Relaxed structures: Li2TeIBr5

A uniaxial stress strained Li2TeIBr5 along [100]. Positive strain is tensile. Indices refer to the conventional cell of the ordered crystal (Cm). On the hexagonal axes of the simpler crystal in which Br and I aren't told apart, [100] is of the type <11-20>. The atoms and the rest of the lattice relaxed, so that the only stress is the imposed one.

Li2TeIBr5 (Cm), relaxed in PBEsol+D3(BJ) (GPAW):
{"group": "Cm", "cell": {"a": 6.69, "b": 11.474, "c": 6.181, "beta": 91.8}, "sites": [["Br", "2a", 0.1532, 0.5, 0.7451], ["Br", "4b", 0.1595, 0.1681, 0.7522], ["Br", "4b", 0.3372, 0.3311, 0.2456], ["I", "2a", 0.3481, 0, 0.2819], ["Li", "4b", 0.0037, 0.3305, 0.987], ["Te", "2a", 0.498, 0.5, 0.0034]]}

Li2TeIBr5 (Cm), relaxed in optB88-vdW (CP2K):
{"group": "Cm", "cell": {"a": 6.94, "b": 11.888, "c": 6.39, "beta": 91.53}, "sites": [["Br", "2a", 0.1528, 0.5, 0.7511], ["Br", "4b", 0.1598, 0.1687, 0.7561], ["Br", "4b", 0.3368, 0.3314, 0.2433], ["I", "2a", 0.3462, 0, 0.2777], ["Li", "4b", 0.0046, 0.3304, 0.9836], ["Te", "2a", 0.4985, 0.5, 0.0052]]}

Li2TeIBr5 (Cm), -2% uniaxial strain along [100], relaxed in HSE06+D3 (VASP):
{"group": "Cm", "cell": {"a": 6.749, "b": 11.886, "c": 6.646, "beta": 92.34}, "sites": [["Br", "2a", 0.3477, 0, 0.2345], ["Br", "4b", 0.1594, 0.1636, 0.7723], ["Br", "4b", 0.3432, 0.3364, 0.2274], ["I", "2a", 0.1592, 0.5, 0.7301], ["Li", "4b", 0.4933, 0.1692, 0.0219], ["Te", "2a", 0.0013, 0, 0.9921]]}

Li2TeIBr5 (Cm), -2% uniaxial strain along [100], relaxed in rVV10 (our DFT code):
{"group": "Cm", "cell": {"a": 6.776, "b": 11.916, "c": 6.425, "beta": 91.35}, "sites": [["Br", "2a", 0.3499, 0, 0.2492], ["Br", "4b", 0.165, 0.1687, 0.7575], ["Br", "4b", 0.3391, 0.3324, 0.243], ["I", "2a", 0.1528, 0.5, 0.719], ["Li", "4b", 0.4941, 0.1706, 0.0192], ["Te", "2a", 0.0009, 0, 0.9924]]}

Li2TeIBr5 (Cm), -2% uniaxial strain along [100], relaxed in r2SCAN+D3(BJ) (our DFT code):
{"group": "Cm", "cell": {"a": 6.72, "b": 11.829, "c": 6.496, "beta": 91.49}, "sites": [["Br", "2a", 0.3464, 0, 0.2427], ["Br", "4b", 0.1626, 0.1662, 0.765], ["Br", "4b", 0.3405, 0.3345, 0.2365], ["I", "2a", 0.1569, 0.5, 0.7258], ["Li", "4b", 0.4944, 0.1702, 0.0172], ["Te", "2a", 0.0015, 0, 0.9943]]}

Li2TeIBr5 (Cm), -2% uniaxial strain along [100], relaxed in PBEsol+D3(BJ) (GPAW):
{"group": "Cm", "cell": {"a": 6.556, "b": 11.53, "c": 6.211, "beta": 91.2}, "sites": [["Br", "2a", 0.3483, 0, 0.2551], ["Br", "4b", 0.1645, 0.1692, 0.7543], ["Br", "4b", 0.3391, 0.3323, 0.2483], ["I", "2a", 0.1507, 0.5, 0.7177], ["Li", "4b", 0.4959, 0.1702, 0.0127], ["Te", "2a", 0.0019, 0, 0.9965]]}

Li2TeIBr5 (Cm), -1% uniaxial strain along [100], relaxed in HSE06+D3 (VASP):
{"group": "Cm", "cell": {"a": 6.818, "b": 11.857, "c": 6.635, "beta": 92.59}, "sites": [["Br", "2a", 0.3471, 0, 0.2339], ["Br", "4b", 0.158, 0.1634, 0.7719], ["Br", "4b", 0.3441, 0.3362, 0.2271], ["I", "2a", 0.16, 0.5, 0.7309], ["Li", "4b", 0.4937, 0.1689, 0.0226], ["Te", "2a", 0.0013, 0, 0.992]]}

Li2TeIBr5 (Cm), -1% uniaxial strain along [100], relaxed in rVV10 (our DFT code):
{"group": "Cm", "cell": {"a": 6.845, "b": 11.888, "c": 6.399, "beta": 91.64}, "sites": [["Br", "2a", 0.3495, 0, 0.2494], ["Br", "4b", 0.1639, 0.1686, 0.757], ["Br", "4b", 0.34, 0.3322, 0.2433], ["I", "2a", 0.1532, 0.5, 0.7187], ["Li", "4b", 0.4944, 0.1702, 0.0195], ["Te", "2a", 0.0009, 0, 0.9923]]}

Li2TeIBr5 (Cm), -1% uniaxial strain along [100], relaxed in r2SCAN+D3(BJ) (our DFT code):
{"group": "Cm", "cell": {"a": 6.789, "b": 11.801, "c": 6.482, "beta": 91.77}, "sites": [["Br", "2a", 0.3458, 0, 0.2423], ["Br", "4b", 0.1615, 0.1661, 0.7648], ["Br", "4b", 0.3414, 0.3343, 0.2363], ["I", "2a", 0.1575, 0.5, 0.7262], ["Li", "4b", 0.4946, 0.1698, 0.0174], ["Te", "2a", 0.0015, 0, 0.9943]]}

Li2TeIBr5 (Cm), -1% uniaxial strain along [100], relaxed in PBEsol+D3(BJ) (GPAW):
{"group": "Cm", "cell": {"a": 6.623, "b": 11.5, "c": 6.197, "beta": 91.5}, "sites": [["Br", "2a", 0.3476, 0, 0.2549], ["Br", "4b", 0.1636, 0.169, 0.7543], ["Br", "4b", 0.3398, 0.3321, 0.2481], ["I", "2a", 0.1512, 0.5, 0.718], ["Li", "4b", 0.4963, 0.1699, 0.0129], ["Te", "2a", 0.002, 0, 0.9965]]}

Li2TeIBr5 (Cm), +1% uniaxial strain along [100], relaxed in HSE06+D3 (VASP):
{"group": "Cm", "cell": {"a": 6.956, "b": 11.803, "c": 6.601, "beta": 92.89}, "sites": [["Br", "2a", 0.1543, 0.5, 0.7675], ["Br", "4b", 0.1545, 0.1644, 0.7728], ["Br", "4b", 0.345, 0.3365, 0.2291], ["I", "2a", 0.3374, 0, 0.268], ["Li", "4b", 0.0053, 0.3315, 0.9762], ["Te", "2a", 0.4986, 0.5, 0.0083]]}

Li2TeIBr5 (Cm), +1% uniaxial strain along [100], relaxed in rVV10 (our DFT code):
{"group": "Cm", "cell": {"a": 6.983, "b": 11.828, "c": 6.368, "beta": 92.1}, "sites": [["Br", "2a", 0.152, 0.5, 0.751], ["Br", "4b", 0.1583, 0.1683, 0.757], ["Br", "4b", 0.3384, 0.3315, 0.2435], ["I", "2a", 0.3454, 0, 0.2801], ["Li", "4b", 0.0052, 0.3305, 0.9801], ["Te", "2a", 0.4989, 0.5, 0.0077]]}

Li2TeIBr5 (Cm), +1% uniaxial strain along [100], relaxed in r2SCAN+D3(BJ) (our DFT code):
{"group": "Cm", "cell": {"a": 6.926, "b": 11.75, "c": 6.45, "beta": 92.23}, "sites": [["Br", "2a", 0.1557, 0.5, 0.7584], ["Br", "4b", 0.1567, 0.1661, 0.7638], ["Br", "4b", 0.3409, 0.3341, 0.2357], ["I", "2a", 0.3407, 0, 0.2729], ["Li", "4b", 0.005, 0.3308, 0.982], ["Te", "2a", 0.4983, 0.5, 0.0057]]}

Li2TeIBr5 (Cm), +1% uniaxial strain along [100], relaxed in PBEsol+D3(BJ) (GPAW):
{"group": "Cm", "cell": {"a": 6.757, "b": 11.451, "c": 6.164, "beta": 92.06}, "sites": [["Br", "2a", 0.1541, 0.5, 0.7452], ["Br", "4b", 0.1588, 0.1682, 0.7524], ["Br", "4b", 0.338, 0.3312, 0.2456], ["I", "2a", 0.3472, 0, 0.2819], ["Li", "4b", 0.0036, 0.3309, 0.9868], ["Te", "2a", 0.498, 0.5, 0.0034]]}

Li2TeIBr5 (Cm), +2% uniaxial strain along [100], relaxed in HSE06+D3 (VASP):
{"group": "Cm", "cell": {"a": 7.025, "b": 11.779, "c": 6.58, "beta": 93.06}, "sites": [["Br", "2a", 0.1552, 0.5, 0.768], ["Br", "4b", 0.1536, 0.1646, 0.7723], ["Br", "4b", 0.3467, 0.3364, 0.2294], ["I", "2a", 0.3362, 0, 0.2674], ["Li", "4b", 0.0046, 0.3315, 0.9767], ["Te", "2a", 0.4986, 0.5, 0.0077]]}

Li2TeIBr5 (Cm), +2% uniaxial strain along [100], relaxed in rVV10 (our DFT code):
{"group": "Cm", "cell": {"a": 7.052, "b": 11.804, "c": 6.348, "beta": 92.31}, "sites": [["Br", "2a", 0.1528, 0.5, 0.7513], ["Br", "4b", 0.1574, 0.1685, 0.757], ["Br", "4b", 0.3396, 0.3315, 0.2438], ["I", "2a", 0.3445, 0, 0.28], ["Li", "4b", 0.0049, 0.3309, 0.9797], ["Te", "2a", 0.4989, 0.5, 0.0077]]}

Li2TeIBr5 (Cm), +2% uniaxial strain along [100], relaxed in r2SCAN+D3(BJ) (our DFT code):
{"group": "Cm", "cell": {"a": 6.995, "b": 11.728, "c": 6.434, "beta": 92.38}, "sites": [["Br", "2a", 0.1566, 0.5, 0.7587], ["Br", "4b", 0.156, 0.1663, 0.7638], ["Br", "4b", 0.342, 0.3342, 0.236], ["I", "2a", 0.3395, 0, 0.2725], ["Li", "4b", 0.0049, 0.3311, 0.9817], ["Te", "2a", 0.4982, 0.5, 0.0057]]}

Li2TeIBr5 (Cm), +2% uniaxial strain along [100], relaxed in PBEsol+D3(BJ) (GPAW):
{"group": "Cm", "cell": {"a": 6.824, "b": 11.43, "c": 6.147, "beta": 92.29}, "sites": [["Br", "2a", 0.1552, 0.5, 0.7452], ["Br", "4b", 0.1581, 0.1683, 0.7525], ["Br", "4b", 0.3387, 0.3313, 0.2455], ["I", "2a", 0.3461, 0, 0.2818], ["Li", "4b", 0.0036, 0.3312, 0.9868], ["Te", "2a", 0.4979, 0.5, 0.0033]]}

Li2TeIBr5 (Cm), +2% uniaxial strain along [100], relaxed in optB88-vdW (CP2K):
{"group": "Cm", "cell": {"a": 7.08, "b": 11.842, "c": 6.352, "beta": 91.96}, "sites": [["Br", "2a", 0.1545, 0.5, 0.7514], ["Br", "4b", 0.1578, 0.169, 0.756], ["Br", "4b", 0.3391, 0.3315, 0.2438], ["I", "2a", 0.3448, 0, 0.2772], ["Li", "4b", 0.0042, 0.3311, 0.9832], ["Te", "2a", 0.4984, 0.5, 0.0052]]}

Li2TeIBr5 (Cm), +2% uniaxial strain along [100], other dimensions held, relaxed in HSE06+D3 (VASP):
{"group": "Cm", "cell": {"a": 7.025, "b": 11.831, "c": 6.622, "beta": 92.79}, "sites": [["Br", "2a", 0.1559, 0.5, 0.7697], ["Br", "4b", 0.1549, 0.1644, 0.7748], ["Br", "4b", 0.3458, 0.3372, 0.2288], ["I", "2a", 0.3348, 0, 0.2666], ["Li", "4b", 0.0047, 0.3318, 0.9736], ["Te", "2a", 0.4985, 0.5, 0.0094]]}

Li2TeIBr5 (Cm), +2% uniaxial strain along [100], other dimensions held, relaxed in rVV10 (our DFT code):
{"group": "Cm", "cell": {"a": 7.052, "b": 11.855, "c": 6.387, "beta": 91.92}, "sites": [["Br", "2a", 0.1541, 0.5, 0.7529], ["Br", "4b", 0.1584, 0.168, 0.7585], ["Br", "4b", 0.3386, 0.3319, 0.2425], ["I", "2a", 0.3428, 0, 0.2785], ["Li", "4b", 0.0052, 0.3308, 0.9794], ["Te", "2a", 0.4987, 0.5, 0.0079]]}

Li2TeIBr5 (Cm), +2% uniaxial strain along [100], other dimensions held, relaxed in r2SCAN+D3(BJ) (our DFT code):
{"group": "Cm", "cell": {"a": 6.995, "b": 11.774, "c": 6.466, "beta": 92.06}, "sites": [["Br", "2a", 0.1578, 0.5, 0.7602], ["Br", "4b", 0.1568, 0.1659, 0.7651], ["Br", "4b", 0.341, 0.3345, 0.2347], ["I", "2a", 0.3381, 0, 0.2713], ["Li", "4b", 0.0051, 0.331, 0.9815], ["Te", "2a", 0.4981, 0.5, 0.0059]]}

Li2TeIBr5 (Cm), +2% uniaxial strain along [100], other dimensions held, relaxed in PBEsol+D3(BJ) (GPAW):
{"group": "Cm", "cell": {"a": 6.824, "b": 11.474, "c": 6.18, "beta": 91.84}, "sites": [["Br", "2a", 0.1566, 0.5, 0.7469], ["Br", "4b", 0.159, 0.168, 0.7537], ["Br", "4b", 0.3377, 0.3315, 0.2444], ["I", "2a", 0.3446, 0, 0.2802], ["Li", "4b", 0.0038, 0.3311, 0.9866], ["Te", "2a", 0.4978, 0.5, 0.0034]]}
